Relaxed structures: P42/mnm IrO2(110) on Pnnm PtO2(110)

1 cell of IrO2(110) on 1 of PtO2(110), with [001] along [001]; the film is strained by +1.0% and −0.1% in the plane and +0.2% along its normal. The learned potential PET-MAD placed the film on the substrate, for up to three pairs of terminations. DFT then relaxed up to 6 Å on each side of the interface, with the rest of the substrate held and the rest of the film rigid, and the same atoms of each slab alone.

The strained slab of P42/mnm IrO2(110) alone (8 Ir and 16 O atoms), relaxed in r2SCAN+rVV10:
24
Lattice="3.1543 0 0 0 6.3826 0 0 0 25.6" pbc="T T F"
O 3.152 6.227 6.856
O 1.574 1.812 8.014
O 1.575 4.261 8.019
Ir 1.575 6.229 8.022
Ir 3.152 3.037 8.11
O 3.152 6.224 9.256
O 3.152 3.006 10.015
O 1.575 1.053 11.212
Ir 1.574 3.02 11.219
O 1.575 4.988 11.201
Ir 3.152 6.212 11.202
O 3.152 3.021 12.43
O 3.151 6.208 13.17
O 1.574 1.786 14.402
Ir 3.152 3.017 14.396
O 1.573 4.245 14.398
Ir 1.574 6.207 14.392
O 3.151 6.194 15.592
O 3.149 3.026 16.341
Ir 3.15 6.224 17.507
O 1.573 1.059 17.636
Ir 1.573 3.032 17.593
O 1.573 5.005 17.63
O 3.15 3.033 18.74
